Relaxed structures: amorphous Si11Te59Se30

A learned potential made each cell by melting and quenching, and DFT then relaxed it at 0 K.

A cell of the glass, with its volume free (30 Se, 11 Si and 59 Te atoms), relaxed in r2SCAN+rVV10:
100
Lattice="15.1321 0 0 0 15.1321 0 0 0 15.1321" pbc="T T T"
Si 13.746 4.564 0.479
Te 4.155 6.434 0.843
Se 14.241 6.799 0.83
Se 9.925 14.429 0.846
Te 0.967 12.213 1.053
Se 7.961 2.741 1.193
Se 4.002 2.365 1.345
Se 0.16 3.144 1.395
Te 6.765 10.435 1.605
Se 11.904 3.895 1.675
Te 8.116 6.484 1.784
Se 13.374 0.181 1.982
Te 10.388 9.812 2.013
Si 8.676 0.758 2.064
Se 4.252 10.263 2.129
Si 6.061 2.09 2.299
Se 10.499 7.303 2.302
Te 3.516 12.76 2.441
Si 13.43 2.402 2.544
Se 6.631 15.02 2.596
Si 11.288 14.682 2.69
Se 14.74 11.973 3.095
Te 2.854 5.88 3.195
Si 3.63 3.466 3.344
Se 10.14 1.222 3.768
Te 2.176 0.005 3.926
Se 11.56 12.79 3.923
Se 5.749 3.291 4.214
Te 7.578 9.037 4.509
Se 1.987 2.54 4.61
Te 0.721 9.57 4.57
Te 9.012 12.607 4.552
Te 13.862 5.891 4.726
Te 5.781 12.529 4.746
Se 13.299 2.678 4.786
Te 13.351 8.567 5.082
Te 8.153 5.917 5.516
Te 5.233 8.352 5.801
Te 3.765 10.793 5.782
Te 14.062 0.349 5.915
Te 1.126 5.424 6.259
Te 9.336 10.01 6.516
Te 2.637 14.129 6.472
Te 5.424 14.704 6.502
Te 8.782 14.567 6.568
Te 1.702 8.08 6.878
Te 7.847 3.731 7.219
Te 12.398 4.772 7.498
Te 9.583 7.328 7.517
Te 10.098 2.291 7.861
Te 4.116 4.919 8.114
Se 0.55 10.79 8.309
Te 1.818 1.512 8.426
Te 5.012 10.73 8.432
Te 14.785 13.464 8.428
Te 13.492 1.086 8.498
Te 11.898 10.379 8.48
Te 4.505 2.183 8.555
Se 8.961 13.148 8.631
Te 11.861 13.126 8.582
Te 13.792 6.659 8.923
Te 7.258 7.272 9.451
Se 11.119 3.831 9.64
Te 3.607 12.846 9.631
Si 1.795 11.116 10.131
Te 0.864 3.474 10.27
Te 11.522 7.156 10.513
Se 7.28 3.715 10.643
Te 3.22 5.136 10.755
Te 8.557 9.316 10.779
Se 2.803 9.168 10.877
Te 6.558 11.233 10.935
Te 8.763 15.123 10.941
Te 12.235 9.778 11.235
Se 5.493 6.967 11.628
Se 4.835 1.113 11.774
Se 0.477 11.503 12.012
Te 12.281 12.952 12.009
Te 0.733 1.263 12.316
Si 6.886 5.297 12.252
Se 14.88 7.598 12.298
Te 9.485 12.842 12.254
Si 6.582 2.432 12.404
Si 1.172 9.373 12.49
Te 13.183 1.748 12.732
Te 13.3 4.459 13.128
Te 9.145 6.073 13.068
Te 5.042 10.494 13.132
Se 8.341 1.273 13.252
Te 2.972 13.413 13.462
Te 5.36 14.713 13.834
Se 5.896 4.041 13.888
Te 2.395 5.208 14.194
Si 0.696 7.09 14.323
Te 10.737 9.844 14.332
Te 12.716 11.839 14.575
Se 6.601 11.89 14.628
Se 7.898 7.644 14.688
Se 1.824 9.068 14.66
Te 1.159 14.954 14.902

A cell of the glass, with its volume free (30 Se, 11 Si and 59 Te atoms), relaxed in r2SCAN+rVV10:
100
Lattice="15.0902 0 0 0 15.0902 0 0 0 15.0902" pbc="T T T"
Te 5.037 3.222 0.002
Se 7.241 6.815 0.022
Te 2.275 3.229 0.19
Si 8.879 5.176 0.162
Te 14.48 13.943 0.447
Se 1.858 9.913 0.655
Se 8.244 3.114 0.776
Se 13.689 7.904 0.957
Si 3.142 8.125 1.221
Te 8.908 13.721 1.399
Se 10.58 6.017 1.474
Te 4.463 0.424 1.827
Te 12.271 9.975 1.765
Te 3.454 12.848 1.942
Se 5.112 8.995 2.02
Si 0.393 8.788 2.078
Te 8.101 11.207 2.141
Si 6.503 7.178 2.152
Te 11.525 13.337 2.188
Se 11.118 2.32 2.448
Se 13.472 2.468 2.354
Se 1.797 7.088 2.735
Si 10.723 4.485 3.136
Se 5.608 5.365 3.224
Se 8.149 7.763 3.659
Se 14.594 10.016 3.693
Te 6.401 0.653 3.796
Te 0.905 12.944 3.856
Se 0.813 3.911 4.145
Te 1.148 0.565 4.167
Si 13.647 3.433 4.445
Se 8.872 3.955 4.407
Se 12.416 5.39 4.361
Te 6.626 11.919 4.407
Si 7.453 5.78 4.559
Te 12.207 14.871 4.588
Te 4.7 2.355 5.15
Se 2.75 9.669 5.317
Te 13.628 12.889 5.791
Te 8.866 12.11 6.039
Se 2.909 0.798 6.057
Te 5.133 9.276 6.088
Se 13.098 2.21 6.218
Si 1.152 4.832 6.171
Se 14.998 6.73 6.177
Te 9.255 14.839 6.22
Te 12.265 9.248 6.432
Se 3.341 5.374 6.5
Te 2.03 11.788 6.602
Te 7.04 6.154 7.024
Te 10.244 7.518 7.168
Te 10.026 3.012 7.387
Te 4.889 13.493 7.376
Te 7.296 3.494 7.79
Te 7 0.102 7.973
Se 0.784 3.52 8.013
Se 8.605 9.257 8.181
Te 0.465 14.334 8.309
Si 14.801 6.972 8.437
Se 4.586 8.242 8.365
Te 14.096 9.418 8.516
Si 2.518 4.915 8.615
Te 11.599 12.014 8.551
Se 5.931 11.714 9.021
Te 13.237 0.491 9.166
Se 2.157 11.017 9.15
Se 13.166 5.588 9.329
Si 4.247 10.223 9.432
Se 1.651 6.765 9.674
Se 4.062 3.877 9.909
Te 10.636 2.363 10.036
Te 9.872 10.357 10.119
Te 2.328 0.232 10.235
Te 11.702 7.476 10.314
Te 6.879 6.931 10.696
Te 12.01 13.673 10.798
Te 8.949 0.172 10.969
Te 8.562 4.786 11.022
Te 6.292 1.089 11.145
Te 14.968 3.247 11.601
Te 4.587 5.722 11.634
Te 0.119 11.801 11.794
Te 4.181 9.521 11.865
Te 0.535 9.076 12.003
Se 0.881 0.863 12.177
Te 7.865 11.914 12.338
Te 13.099 8.098 12.649
Te 3.977 12.181 12.617
Te 10.196 5.521 13.139
Te 10.467 11.896 13.37
Te 9.228 1.588 13.643
Te 1.725 5.391 13.677
Te 5.605 0.742 13.851
Te 11.918 0.985 13.924
Te 13.542 3.247 13.906
Te 13.874 11.519 14.271
Te 5.977 12.062 14.526
Se 3.78 6.748 14.638
Te 10.196 9.561 14.873
Te 2.057 14.207 14.949

A cell of the glass, with its volume free (30 Se, 11 Si and 59 Te atoms), relaxed in r2SCAN+rVV10:
100
Lattice="15.0416 0 0 0 15.0416 0 0 0 15.0416" pbc="T T T"
Se 3.576 4.753 0.081
Te 4.548 12.919 0.24
Te 12.59 7.938 0.525
Te 9.996 10.551 0.538
Te 1.38 3.203 1.047
Te 7.486 9.606 0.953
Te 9.612 13.293 1.088
Te 5.799 1.066 1.243
Te 3.021 10.792 1.192
Te 9.882 5.62 1.548
Se 13.726 13.559 1.54
Te 14.276 9.723 1.715
Te 7.806 3.709 1.79
Te 13.796 1.982 1.944
Te 9.638 1.613 1.972
Se 6.061 6.443 1.969
Te 3.085 0.828 2.32
Se 2.396 6.719 2.681
Te 13.176 4.435 3.03
Te 11.576 13.602 2.988
Si 1.961 4.52 3.23
Te 6.675 13.961 3.243
Te 8.036 7.9 3.382
Si 4.476 6.107 3.532
Te 14.993 12.609 3.616
Se 4.034 3.898 3.985
Te 4.075 13.603 4.057
Te 14.209 8.604 4.278
Te 0.635 0.269 4.368
Te 5.878 9.452 4.365
Te 9.121 0.736 4.558
Te 10.545 9.252 4.599
Te 0.132 4.249 4.954
Te 1.752 9.065 5.025
Se 11.172 6.774 5.064
Se 11.308 1.842 5.477
Te 5.087 7.199 5.747
Te 8.42 11.91 5.696
Se 8.565 4.453 5.848
Se 1.638 11.467 5.971
Te 2.669 14.902 6.205
Se 5.852 1.805 6.612
Te 12.258 13.914 6.63
Si 10.286 3.305 6.866
Te 8.759 9.571 7.18
Se 2.689 3.961 7.262
Si 11.157 6.55 7.325
Te 5.668 12.282 7.329
Si 7.405 3.304 7.439
Te 12.729 11.276 7.387
Te 9.601 13.851 7.394
Se 12.105 4.497 7.573
Te 0.962 7.321 7.783
Si 4.552 2.928 8.129
Te 0.276 11.576 8.172
Se 14.951 1.884 8.344
Se 12.458 8.078 8.365
Se 9.127 2.419 8.644
Se 9.256 6.756 8.623
Se 6.008 4.627 8.672
Se 3.41 12.738 8.736
Te 3.308 8.323 8.768
Te 6.434 10.065 8.914
Si 1.278 3.624 9.04
Se 0.039 5.474 9.453
Te 6.832 14.36 9.572
Te 3.794 1.317 9.924
Si 10.868 7.735 10.043
Se 11.906 0.541 10.115
Si 14.124 1.092 10.322
Te 8.815 12.618 10.344
Se 0.337 14.255 10.769
Te 4.392 11.857 10.936
Se 2.406 3.217 10.968
Se 10.271 9.558 11.135
Te 2.529 9.739 11.139
Te 14.464 8.3 11.161
Se 11.709 6.097 11.409
Se 6.976 0.972 11.796
Te 7.244 8.251 11.839
Te 9.346 5.299 12.106
Te 13.098 10.503 12.082
Se 14.008 2.423 12.185
Te 6.183 4.087 12.162
Te 4.963 6.594 12.157
Si 12.141 1.082 12.338
Se 8.134 12.211 12.789
Si 14.766 13.866 12.96
Te 3.062 14.006 13.197
Te 8.797 0.157 13.327
Se 10.479 2.179 13.381
Te 0.997 7.571 13.398
Te 6.13 10.489 13.382
Te 0.399 11.457 13.352
Se 12.551 14.132 13.469
Te 4.542 2.717 14.031
Te 8.827 6.926 14.294
Se 1.01 15.027 14.458
Te 3.975 8.676 14.734
Te 14.418 5.942 14.942

A cell of the glass, with its volume free (30 Se, 11 Si and 59 Te atoms), relaxed in r2SCAN+rVV10:
100
Lattice="14.9852 0 0 0 14.9852 0 0 0 14.9852" pbc="T T T"
Se 9.494 4.562 0.126
Se 5.998 3.139 0.17
Te 1.323 8.75 0.2
Te 1.068 2.87 0.303
Te 12.556 6.412 0.511
Te 9.243 14.311 0.612
Te 13.189 12.355 0.797
Te 8.492 9.021 0.905
Te 0.597 13.779 0.912
Te 0.254 6.364 1.308
Se 14.681 1.32 1.883
Se 3.625 5.473 1.894
Te 5.17 9.215 1.907
Te 10.748 1.489 2.35
Se 10.126 10.454 2.32
Te 7.447 13.141 2.307
Te 3.99 0.579 2.61
Se 7.335 5.945 2.781
Si 5.232 6.851 2.805
Te 2.527 9.255 2.826
Te 3.676 12.877 2.991
Te 12.522 3.605 3.255
Se 10.329 8.358 3.483
Te 11.702 13.653 3.872
Te 14.191 7.463 4.039
Te 0.609 12.144 3.982
Te 8.799 2.925 4.321
Te 7.776 0.053 4.416
Te 10.733 5.093 4.707
Te 12.945 11.27 4.664
Se 7.276 10.446 4.91
Se 0.589 5.544 5.021
Si 6.923 5.923 5.031
Se 4.824 6.821 5.064
Si 8.994 9.011 5.274
Se 5.509 0.602 5.461
Te 3.683 10.137 5.561
Te 14.012 1.777 5.653
Te 1.301 0.175 5.822
Te 4.691 12.921 5.836
Se 6.986 3.895 6.019
Te 11.985 0.004 6.322
Te 1.14 10.747 6.342
Se 8.425 7.058 6.358
Te 12.487 7.762 6.414
Te 8.306 12.135 6.736
Te 10.502 10.31 6.839
Te 1.752 6.513 7.065
Se 2.619 3.494 7.612
Se 13.098 4.919 7.805
Te 2.989 0.915 7.956
Te 8.114 1.118 8.174
Si 14.665 6.361 8.602
Se 13.753 8.473 8.58
Te 5.606 12.513 8.587
Te 9.977 2.99 8.767
Se 3.899 8.746 8.787
Te 14.343 2.904 9.105
Te 9.878 13.837 9.101
Se 10.157 6.71 9.326
Te 12.028 1.127 9.579
Se 7.657 9.567 9.616
Te 14.196 13.831 9.581
Te 5.626 2.358 9.799
Te 11.982 11.961 9.809
Te 3.019 12.51 9.797
Te 3.248 4.061 10.056
Si 5.668 8.605 10.201
Se 6.342 6.428 10.327
Si 8.344 7.541 10.426
Te 1.383 0.917 10.501
Si 3.114 10.073 10.496
Te 0.293 5.313 10.86
Se 1.043 9.454 11.192
Si 10.989 6.792 11.469
Te 4.908 0.352 11.573
Se 12.738 8.249 11.671
Te 7.547 13.173 11.712
Se 8.049 3.875 11.989
Se 4.793 9.703 12.019
Se 11.825 4.746 12.083
Te 0.387 13.06 12.086
Te 1.887 7.255 12.381
Se 9.165 7.587 12.57
Te 9.466 11.452 12.692
Te 14.711 2.239 12.91
Se 10.598 1.488 13.043
Si 10.054 3.683 13.05
Te 12.79 12.236 12.956
Se 2.935 4.543 13.39
Te 7.041 0.18 13.639
Si 7.446 4.549 14.096
Te 4.485 13.091 14.079
Se 6.185 6.475 14.181
Te 12.351 8.764 14.183
Se 7.542 10.722 14.315
Te 2.039 11.644 14.32
Te 12.552 1.518 14.808
Te 3.206 0.539 14.856
Si 4.589 4.949 14.859

A cell of the glass, with its volume free (30 Se, 11 Si and 59 Te atoms), relaxed in r2SCAN+rVV10:
100
Lattice="15.0923 0 0 0 15.0923 0 0 0 15.0923" pbc="T T T"
Se 0.908 6.587 0.22
Se 4.29 5.922 0.35
Si 2.604 10.008 0.33
Te 14.16 13.549 0.539
Te 7.619 0.365 0.636
Te 8.67 10.273 0.74
Te 6.653 4.834 0.856
Te 10.082 12.829 0.94
Se 2.943 12.16 1.082
Te 12.52 11.606 1.572
Te 13.545 0.904 1.833
Te 9.214 2.542 1.752
Te 13.194 4.456 1.889
Te 5.513 14.882 2.343
Se 2.682 8.875 2.355
Te 7.362 6.958 2.537
Te 6.709 10.976 2.483
Te 10.76 7.715 2.611
Se 2.399 0.843 3.049
Si 2.552 11.039 3.027
Te 13.464 8.124 3.052
Se 1.772 4.575 3.241
Te 10.761 4.937 3.245
Te 11.054 15.083 3.708
Se 0.533 11.573 3.991
Te 0.041 0.463 4.059
Se 4.999 3.298 4.096
Si 2.779 2.801 4.205
Si 5.942 1.249 4.397
Se 3.953 11.709 4.701
Se 8.045 1.693 4.915
Te 8.709 13.88 4.947
Te 7.569 10.138 4.981
Te 13.622 5.177 5.08
Te 7.589 5.974 5.088
Te 10.043 11.366 5.186
Te 12.662 13.455 5.19
Te 1.161 5.965 5.463
Te 13.493 9.312 5.553
Si 1.944 11.946 5.756
Te 12.583 2.641 5.946
Se 4.829 14.981 5.871
Se 5.203 6.057 6.007
Se 2.119 2.548 6.403
Te 4.612 8.42 6.742
Te 11.709 7.593 6.825
Se 1.482 13.909 6.844
Si 3.991 1.529 7.227
Se 1.759 10.497 7.504
Te 8.459 14.804 7.629
Te 13.053 14.979 7.705
Se 5.632 2.968 7.898
Te 11.025 3.423 8.124
Te 0.426 7.331 8.234
Si 0.823 12.37 8.421
Se 11.085 9.405 8.489
Se 5.54 12.272 8.608
Te 13.297 5.503 8.749
Te 13.398 12.342 8.687
Te 8.011 5.352 8.797
Se 7.792 9.26 9.005
Si 5.645 8.433 9.088
Te 9.561 12.78 9.109
Se 3.456 0.573 9.228
Te 2.591 5.978 9.23
Si 7.448 11.458 9.581
Si 5.253 1.871 9.877
Se 5.909 6.324 9.952
Te 12.248 1.322 10.283
Te 14.648 3.483 10.351
Se 6.847 0.316 10.506
Se 4.006 9.364 10.454
Si 4.845 11.494 10.67
Te 9.996 5.121 10.752
Te 11.901 8.236 10.845
Te 1.079 12.505 10.899
Se 14.031 9.687 10.981
Se 4.869 3.331 11.546
Te 1.422 5.19 11.614
Se 6.823 11.57 11.804
Se 3.484 12.895 11.802
Te 10.288 10.36 12.051
Te 0.95 1.094 12.16
Se 7.999 1.559 12.153
Te 12.58 11.821 12.478
Te 13.418 0.285 12.601
Te 0.35 7.919 13.011
Te 8.476 4.978 13.08
Te 4.474 7.314 13.31
Te 10.425 13.482 13.274
Te 5.895 1.998 13.624
Te 9.249 7.604 13.612
Te 12.176 7.462 13.787
Se 4.541 9.678 14.274
Te 11.993 4.479 14.382
Se 0.515 10.102 14.537
Te 0.456 4.187 14.695
Te 1.844 0.58 14.755
Te 10.94 1.751 14.766
Te 3.079 3.07 15.06

A cell of the glass, with its volume free (30 Se, 11 Si and 59 Te atoms), relaxed in r2SCAN+rVV10:
100
Lattice="15.0207 0 0 0 15.0207 0 0 0 15.0207" pbc="T T T"
Te 1.598 3.063 0.117
Te 2.294 7.472 0.16
Te 14.097 10.225 0.162
Se 3.06 12.04 0.328
Si 5.226 11.245 0.361
Te 11.599 0.023 0.901
Se 9.358 7.27 1.041
Te 14.666 7.589 0.966
Te 11.276 4.854 1.344
Se 5.49 9.156 1.279
Se 6.653 12.744 1.383
Te 1.051 0.017 1.475
Te 12.964 2.589 1.746
Te 4.664 1.258 1.941
Te 9.026 1.309 1.85
Te 4.493 5.391 1.976
Te 0.299 4.362 2.211
Si 2.634 11.728 2.542
Te 6.09 3.41 2.883
Si 9.48 8.043 3.127
Se 2.258 9.517 3.093
Se 0.886 13.012 3.185
Se 11.777 8.217 3.329
Si 4.534 9.691 3.284
Se 8.502 10.105 3.309
Se 12.161 12.059 3.474
Se 4.616 11.952 3.727
Te 9.162 1.145 4.618
Te 0.309 1.811 4.62
Te 13.186 5.331 4.612
Te 4.242 0.304 4.668
Se 8.724 13.302 4.713
Se 10.012 3.723 4.787
Se 5.28 8.369 4.943
Se 8.602 6.997 4.981
Si 7.517 9.025 5.034
Si 10.918 13.249 5.016
Se 11.63 0.419 5.107
Te 2.298 6.143 5.093
Te 14.956 7.446 5.087
Si 12.769 10.997 5.387
Se 11.836 8.896 5.61
Se -0.001 10.983 5.656
Te 3.467 2.554 6.119
Te 14.605 14.896 6.407
Te 14.267 3.646 6.506
Te 2.268 13.559 6.583
Te 5.943 3.642 6.826
Te 7.717 10.604 6.974
Se 11.672 12.247 6.956
Te 10.61 3.748 7.261
Te 5.078 13.474 7.343
Te 2.076 5.168 7.776
Te 0.222 9.603 7.988
Se 2.747 9.867 7.957
Te 8.528 5.204 8.438
Te 6.403 8.706 8.516
Te 13.126 6.196 8.565
Te 9.134 14.641 8.695
Te 6.298 1.683 8.966
Se 1.309 13.235 8.958
Se 10.254 8.246 9.317
Te 1.067 2.365 9.542
Te 4.356 5.58 9.487
Si 2.763 11.571 9.515
Te 11.672 10.324 9.732
Se 4.851 12.491 9.713
Te 11.699 14.491 9.775
Te 0.425 7.073 9.965
Si 8.262 8.988 10.197
Te 7.943 3.419 10.436
Te 12.422 4.167 10.363
Se 8.36 11.149 10.96
Te 7.523 14.748 10.976
Te 3.363 2.585 11.165
Te 3.481 7.429 11.324
Te 14.758 0.99 11.56
Se 14.718 11.699 11.601
Te 2.166 11.05 11.913
Te 10.608 5.438 12.031
Se 7.641 7.896 12.13
Se 14.536 7.804 12.31
Se 11.589 10.343 12.294
Te 2.617 0.19 12.54
Te 11.22 14.457 12.499
Si 13.785 9.928 12.687
Te 11.15 2.225 12.801
Si 7.615 10.08 12.836
Se 5.478 10.908 13.127
Te 2.35 5.49 13.201
Te 5.304 14.54 13.175
Te 14.004 2.832 13.643
Te 5.408 2.229 13.943
Se 7.996 2.254 13.875
Te 12.408 6.085 14.131
Te 5.647 5.492 14.357
Se 8.957 10.337 14.642
Te 8.514 12.858 14.655
Te 14.143 14.248 14.667
Te 8.223 4.747 14.97
